Relaxed structures from a DFT study of interstitial H near the interface of amorphous Al2O3 on amorphous InGaZnO4

They can include metastable forms and reference structures, such as a clean host or a free molecule. Learned potentials proposed many of the starting structures, and made any amorphous part.

A periodic cell (Al104Ga40HIn40O316Zn40, charge -1), relaxed in HSE06:
541
Lattice="11 11 0 -11 11 0 0 0 25.6374" pbc="T T T"
O -3.422 9.457 0.218
O 7.579 9.456 0.217
O 0.27 9.9 0.221
O 0.269 20.897 0.22
Ga -2.696 3.743 0.299
Ga -2.694 14.75 0.297
In 2.582 3.947 0.473
In 2.582 14.942 0.481
O -5.297 7.181 0.632
O 5.698 7.187 0.637
Zn -4.092 11.222 0.641
Zn 6.912 11.219 0.654
Zn -7.455 11.544 0.666
Zn 3.55 11.542 0.674
In -1.59 9.068 1.043
In -1.591 20.066 1.044
O -2.025 5.318 1.075
In -0.051 6.126 1.146
In -7.421 7.508 1.052
In 3.576 7.512 1.064
O 1.388 7.701 1.11
Ga -5.316 16.302 1.064
O -2.025 16.323 1.078
Ga 5.687 16.298 1.064
O 1.391 18.698 1.109
O -5.171 14.217 1.162
O 5.835 14.213 1.169
In -0.05 17.125 1.156
O 3.831 5.393 1.269
O 3.835 16.389 1.27
O -1.918 2.676 1.608
Zn -0.008 2.876 1.61
O -7.659 9.797 1.562
O 3.341 9.799 1.576
O -7.951 13.212 1.625
O 3.055 13.208 1.636
O -1.912 13.678 1.599
Zn -0.005 13.878 1.613
O 0.385 0.946 1.713
O 0.39 11.947 1.719
Zn -9.536 9.631 1.816
Zn 1.463 9.636 1.818
O 0.91 4.469 2.179
O 0.919 15.465 2.187
O -5.2 11.277 2.303
O 5.801 11.278 2.312
O -1.34 7.524 2.513
O -2.186 10.55 2.477
O 8.805 10.552 2.475
O -1.34 18.526 2.515
Ga -5.186 13.098 2.556
Ga 5.814 13.096 2.566
O -4.628 16.558 2.849
O -4.621 5.551 2.851
Zn -2.556 5.785 2.934
Zn -2.566 16.798 2.936
O -6.699 7.686 3.051
O 4.287 7.693 3.071
Ga -0.624 11.28 3.083
Ga 10.372 11.276 3.076
In -6.725 9.871 3.442
Ga -8.155 13.02 3.424
Ga 2.846 13.014 3.435
Zn -2.146 2.841 3.516
O 0.417 9.713 3.487
In 4.27 9.869 3.46
Zn -2.143 13.852 3.508
O 0.412 20.711 3.482
O 1.076 6.714 3.7
O 1.068 17.71 3.703
O -3.822 13.026 3.786
O 7.171 13.028 3.809
Ga -0.248 7.965 3.943
O 4.604 13.649 3.88
O -6.396 13.65 3.869
Ga 1.352 4.87 3.958
Zn -5.999 15.661 3.979
Zn 5 15.66 3.983
Ga 1.357 15.866 3.969
Ga -0.256 18.966 3.951
In -3.616 10.899 4.121
In 7.383 10.893 4.136
O -8.104 11.339 4.089
O 2.898 11.333 4.109
O -1.7 4.533 4.262
Zn 2.89 7.107 4.285
In -4.979 7.317 4.263
In 6.006 7.319 4.289
O -1.7 15.541 4.253
Zn 2.889 18.109 4.25
O 1.641 3.002 4.358
O -4.966 9.375 4.384
O 6.026 9.376 4.394
O 1.647 13.999 4.371
O -0.88 1.439 4.474
O 3.212 5.168 4.55
O -0.879 12.449 4.475
O 3.217 16.174 4.561
O -3.102 6.89 4.988
Zn -9.381 10.174 5.026
Zn 1.617 10.169 5.04
O -3.114 17.896 4.989
O -8.001 8.841 5.074
O 2.981 8.823 5.138
O -2.253 10.07 5.497
O 8.747 10.056 5.5
Ga -5.317 13.39 5.508
Ga 5.688 13.385 5.515
O -4.823 15.18 5.508
O 6.171 15.184 5.519
Zn 0.113 2.962 5.664
O -0.384 8.104 5.734
Zn 0.125 13.968 5.679
O -0.385 19.113 5.739
O 0.847 4.913 5.872
O 6.546 11.85 5.934
O -4.428 11.87 5.924
O 0.864 15.912 5.883
In -2.772 15.999 5.942
In -2.764 4.996 5.951
O -5.924 6.837 6.107
O 5.04 6.825 6.12
In 2.774 4.019 6.354
In 2.785 15.029 6.378
In -1.236 11.548 6.476
In 9.787 11.519 6.478
In -2.355 8.224 6.554
O -6.882 13.302 6.57
O 4.125 13.311 6.59
In -2.357 19.215 6.583
Zn 0.272 6.542 6.723
O -10.163 10.725 6.723
O 0.813 10.742 6.723
Zn 0.289 17.552 6.719
In -7.1 8.325 6.883
O -1.283 2.583 7.018
In 3.88 8.295 6.952
O -1.282 13.608 7.024
Zn -8.286 11.939 7.125
Zn 2.729 11.941 7.147
O 1.468 2.532 7.173
O 1.479 13.538 7.198
O -6.832 10.409 7.278
O 4.138 10.393 7.312
O -1.607 17.286 7.324
Zn -5.369 5.399 7.389
O -1.623 6.308 7.365
Zn -5.393 16.414 7.427
O 1.79 18.729 7.521
O 1.715 7.71 7.61
In -4.624 10.83 7.667
In 6.365 10.79 7.672
O -3.576 4.42 7.775
O -3.932 8.824 7.803
O 7.026 8.783 7.8
O -3.591 15.456 7.78
Ga 0.815 9.325 7.929
Ga 0.841 20.296 7.938
O 3.965 4.481 7.968
O 3.995 15.49 7.992
O -2.563 11.442 8.14
O 8.438 11.395 8.122
In 8.087 13.532 8.491
In -2.922 13.581 8.499
O -4.923 12.904 8.642
Ga -6.601 13.73 8.553
Ga 4.424 13.72 8.566
O -0.875 9.085 8.657
O 6.087 12.877 8.652
O -0.819 20.042 8.703
In 0.235 3.009 8.813
In 0.241 14.039 8.828
Zn -2.463 5.504 9.011
O -6.763 8.334 8.982
O 4.195 8.322 9.043
Zn -2.461 16.55 8.987
O -7.67 12.178 9.111
O 3.34 12.176 9.136
Ga -7.101 10.235 9.169
Ga 3.891 10.211 9.209
O -5.054 6.102 9.284
O 5.861 6.091 9.31
O -8.981 9.781 9.338
O 1.969 9.789 9.357
O -0.032 1.084 9.542
Zn 2.377 18.554 9.481
O -1.585 3.774 9.616
Zn 2.241 7.608 9.57
In -4.688 8.137 9.639
O -0.029 12.118 9.586
O -1.577 14.81 9.621
In 6.326 8.092 9.7
O -5.296 10.395 9.778
O 5.706 10.371 9.788
In 9.393 10.853 9.93
O 1.666 3.892 9.988
In -1.63 10.93 9.965
O 1.682 14.908 10.005
Ga -1.032 7.92 10.149
O -2.665 18.137 10.116
O -2.68 7.059 10.227
Zn -9.339 11.494 10.161
Zn 1.677 11.527 10.176
O 0.655 17.882 10.155
Ga -0.906 18.843 10.275
O 0.455 6.935 10.384
O -6.502 14.43 10.37
O 4.54 14.441 10.376
Ga 4.759 16.291 10.416
Ga 4.692 5.292 10.461
Zn -4.872 12.261 10.545
Zn 6.16 12.204 10.555
O 8.113 12.44 10.574
O -2.912 12.498 10.587
O 3.129 6.419 10.767
O 3.304 17.451 10.77
Ga 2.846 3.011 11.171
Ga 2.874 14.049 11.179
O -1.277 9.388 11.314
O -1.156 20.404 11.338
In 1.226 5.351 11.575
In 1.21 16.396 11.568
In -1.821 2.804 11.709
O -8.833 12.41 11.73
O 2.184 12.453 11.747
In -1.818 13.841 11.724
O -7.592 9.377 11.886
O 3.35 9.375 11.873
H -0.887 17.812 11.885
Zn -3.435 6.255 11.987
Ga -6.746 7.536 12.005
Ga 4.163 7.489 12.02
O -5.084 8.5 11.952
O 5.843 8.473 11.957
O -5.506 5.939 12.066
O 5.245 5.916 12.121
Zn -2.489 17.315 12.052
O -0.077 3.717 12.163
O 5.276 12.205 12.242
O -0.082 14.775 12.184
O -5.714 12.223 12.251
O -2.868 4.491 12.406
Zn -5.979 10.341 12.418
Zn 4.986 10.316 12.416
O -2.895 15.515 12.398
O 2.788 4.211 12.526
O 2.859 15.309 12.48
O -0.841 12.163 12.83
O -0.84 1.151 12.854
Ga 0.984 1.298 13.124
Ga -1.215 8.926 13.106
Ga 0.982 12.311 13.119
Ga -1.147 19.947 13.13
O -2.698 7.739 13.222
O -2.677 18.839 13.313
O 0.528 8.283 13.441
Ga -8.672 9.137 13.377
Ga 2.268 9.136 13.366
Zn 4.296 4.853 13.474
Zn 4.354 15.909 13.456
O 3.315 18.364 13.547
O 0.612 19.294 13.484
O 3.182 7.386 13.554
O 0.6 5.594 13.658
Ga 6.64 8.388 13.725
Ga -5.049 13.043 13.715
Ga 5.942 13.03 13.703
O 0.718 16.585 13.708
Ga -4.306 8.431 13.772
O -3.196 13.21 13.813
O 7.793 13.183 13.818
Al 0.002 3.987 13.908
Al 0.026 15.016 13.934
O -9.426 10.781 13.968
O 1.519 10.776 13.964
O 5.875 14.833 14.027
Al -3.237 4.047 14.072
O -4.736 10.182 14.087
O 6.226 10.155 14.076
O -5.133 14.836 14.05
Al -3.259 15.083 14.067
O 1.017 2.63 14.366
O 1.033 13.642 14.355
O -1.521 9.935 14.591
O 9.551 9.953 14.624
Al 0.662 6.97 14.653
Al 0.7 17.979 14.685
In -1.694 12.062 14.805
In 9.311 12.057 14.821
O -1.514 14.906 14.842
O -1.517 3.856 14.851
O -3.521 5.568 15.049
O -7.86 9.239 15.148
O 3.099 9.245 15.149
O -3.527 16.585 15.057
O -5.239 7.607 15.235
O 5.737 7.598 15.233
O 4.117 5.706 15.369
Al -7.318 7.513 15.356
Al 3.624 7.514 15.354
O -5.676 12.445 15.392
O 5.316 12.439 15.383
O 4.152 16.697 15.374
O -0.794 7.228 15.601
O -0.771 18.224 15.607
Al -9.031 10.438 15.708
Al 1.941 10.446 15.704
Al -4.804 10.928 15.685
Al 6.182 10.911 15.664
Al -5.15 5.674 15.844
O 1.96 6.764 15.786
Al -5.173 16.698 15.827
O 2.013 17.783 15.8
O 3.078 3.411 15.873
O 3.083 14.41 15.873
Al -1.167 8.963 16.041
Al 1.401 2.541 16.128
Al 2.482 5.06 16.148
Al -2.348 6.478 16.066
Al 1.397 13.548 16.124
Al 2.498 16.062 16.14
Al -2.337 17.486 16.057
Al -1.144 19.961 16.065
O -3.166 11.308 16.235
O 7.817 11.296 16.227
O -8.756 12.015 16.338
O 2.232 12.018 16.332
O -0.461 1.879 16.447
O 0.706 4.269 16.398
O -2.798 8.235 16.379
O 8.22 8.233 16.396
O 0.448 9.67 16.404
O -0.475 12.895 16.407
Al 4.605 13.748 16.431
Al -6.395 13.76 16.433
O 0.712 15.277 16.39
O 0.489 20.648 16.409
Al -1.145 3.579 16.685
Al -1.157 14.589 16.677
O 5.539 9.746 16.807
O -5.449 9.753 16.811
O -5.253 15.106 16.785
O 5.763 15.085 16.79
Al -4.479 8.211 16.943
Al 6.528 8.215 16.933
O -2.072 5.131 17.209
O -2.925 13.81 17.227
O 8.086 13.788 17.234
O -2.071 16.146 17.212
O -7.003 7.677 17.315
O 3.953 7.678 17.305
O -4.339 6.385 17.373
O -4.353 17.39 17.375
Al -3.701 4.294 17.632
Al -3.714 15.326 17.619
O -8.264 10.169 17.71
O 2.716 10.171 17.709
Al 4.189 9.322 17.848
Al 7.904 12.137 17.777
Al -3.09 12.16 17.782
O 2.594 5.228 17.911
Al -6.793 9.325 17.858
O -6.696 12.929 17.945
O 4.296 12.921 17.944
O 2.602 16.226 17.906
O 1.537 2.546 18.124
Al 0.968 9.579 18.117
O 1.528 13.546 18.122
Al 0.991 20.573 18.119
Al -8.361 12.057 18.171
Al 2.63 12.054 18.17
Al 2.744 6.895 18.36
Al 2.764 17.894 18.352
O -0.713 3.486 18.537
Al 1.122 4.324 18.511
O -0.715 14.489 18.529
Al 1.125 15.33 18.504
O 1.375 7.949 18.589
O -0.81 9.085 18.603
O 1.393 18.943 18.595
O -0.8 20.078 18.587
Al -0.108 1.789 18.702
O -4.258 8.489 18.725
O 6.741 8.494 18.72
O -4.501 11.537 18.658
O 6.492 11.532 18.66
Al -0.107 12.802 18.73
O -1.667 11.817 18.765
O 9.331 11.797 18.755
O 0.097 5.752 18.864
O -10.134 11.19 18.869
O 0.856 11.195 18.876
O 0.097 16.752 18.857
Al -3.797 17.781 19.148
Al -1.541 5.037 19.224
Al -3.795 6.774 19.151
Al -1.546 16.042 19.22
O -3.54 4.727 19.338
Al -0.312 7.428 19.288
O -3.542 15.734 19.334
Al -0.307 18.426 19.284
O -2.065 6.82 19.352
O -2.065 17.825 19.358
Al -5.875 12.502 19.482
Al 5.119 12.498 19.482
O 4.553 9.35 19.634
O -6.438 9.352 19.641
Al -1.511 10.307 19.671
Al 9.487 10.292 19.663
Al -4.611 9.966 19.798
Al 6.384 9.963 19.793
O -7.646 11.875 19.901
O 3.345 11.873 19.903
O 3.467 6.764 19.97
O 3.48 17.76 19.966
O 1.838 4.271 20.314
O 1.842 15.273 20.311
O -5.04 6.384 20.362
O 5.954 6.387 20.357
O 0.434 1.895 20.493
O -3.002 10.176 20.515
O 7.996 10.169 20.51
O 0.439 12.901 20.506
O -5.012 13.799 20.46
O 5.983 13.796 20.459
Al -6.139 7.764 20.75
Al 4.853 7.765 20.748
Al -10.036 11.183 20.747
Al 0.969 11.185 20.755
Al -4.847 15.621 20.781
Al 6.153 15.617 20.787
O -8.938 9.748 20.858
O 2.059 9.746 20.862
O 5.576 11.347 20.891
O -5.418 11.35 20.891
O -1.225 15.7 20.949
O -1.229 4.702 20.953
Al 2.939 5.466 21.032
O 0.11 7.454 21.012
Al -7.246 10.454 20.956
Al 3.752 10.451 20.957
Al 2.943 16.468 21.029
O 0.113 18.455 21.008
O -0.567 10.37 21.113
O -0.566 21.357 21.104
Al 1.302 3.025 21.447
O -4.788 8.781 21.463
O 6.205 8.782 21.459
Al 1.31 14.033 21.452
O 4.367 4.563 21.62
O 4.367 15.563 21.624
Al 0.072 5.763 21.812
Al 1.665 8.156 21.774
Al -4.399 12.662 21.814
Al 6.598 12.659 21.814
Al 0.073 16.765 21.809
Al 1.667 19.158 21.77
O -7.372 8.271 22.007
O 3.625 8.271 22.01
Al -3.402 9.619 22.138
Al 7.594 9.617 22.134
O 1.843 6.279 22.156
O -2.739 13.342 22.247
O 8.259 13.339 22.246
O 1.846 17.282 22.151
O -3.817 4.846 22.305
O -3.816 15.85 22.302
Al -2.132 4.192 22.39
Al -2.131 15.198 22.388
O -8.318 13.45 22.483
O 2.685 13.452 22.488
O 0.457 3.984 22.634
O -10.003 11.431 22.559
O 1.002 11.431 22.567
O 0.463 14.992 22.637
O -7.135 10.939 22.757
O 3.866 10.939 22.76
Al -0.395 10.223 22.89
Al -6.862 14.357 22.896
Al 4.141 14.358 22.902
Al -0.397 21.22 22.884
O -1.945 9.066 22.999
O 9.053 9.064 22.995
O -4 11.105 23.013
O 7 11.104 23.011
O -1.203 5.926 23.094
O -5.394 13.39 23.12
O 5.606 13.388 23.123
O -1.206 16.928 23.088
O 0.755 8.828 23.276
Al -8.536 11.855 23.303
Al 2.469 11.857 23.31
O 0.755 19.828 23.273
O -5.961 6.454 23.591
O 5.037 6.454 23.593
Al -6.847 7.918 23.627
Al 4.152 7.918 23.631
Al -4.421 5.753 23.708
Al -5.648 10.837 23.72
Al 5.354 10.837 23.723
Al -4.422 16.754 23.706
Al -1.712 7.449 23.757
Al -1.715 18.449 23.757
Al -2.305 12.716 23.862
Al 8.692 12.71 23.86
O -1.689 3.533 24.192
O -3.411 7.151 24.185
O -5.631 9.132 24.241
O 5.37 9.132 24.241
O -1.016 11.523 24.186
O 9.982 11.518 24.182
O -1.685 14.537 24.192
O -3.413 18.151 24.187
Al 0.096 3.923 24.317
Al 0.1 14.926 24.32
O -6.945 14.471 24.663
O 4.057 14.468 24.67
O 2.836 8.048 24.762
O 2.834 19.044 24.755
Al 1.045 8.381 25.007
O -8.858 11.536 24.962
O 2.148 11.538 24.969
Al -5.289 13.646 25.01
Al 5.713 13.642 25.015
Al 1.043 19.378 25.005
O -4.311 4.602 25.098
O -4.31 15.606 25.096
O 0.995 5.119 25.217
O -0.735 7.652 25.227
Al -4.439 8.21 25.18
Al 6.56 8.21 25.182
O -5.807 11.811 25.209
O 5.196 11.808 25.214
O -3.501 12.958 25.172
O 7.501 12.954 25.174
O 0.996 16.121 25.225
O -0.735 18.65 25.226
O 0.565 2.559 25.322
O 0.572 13.562 25.324
Al 0.431 0.732 25.484
Al 0.435 11.735 25.487
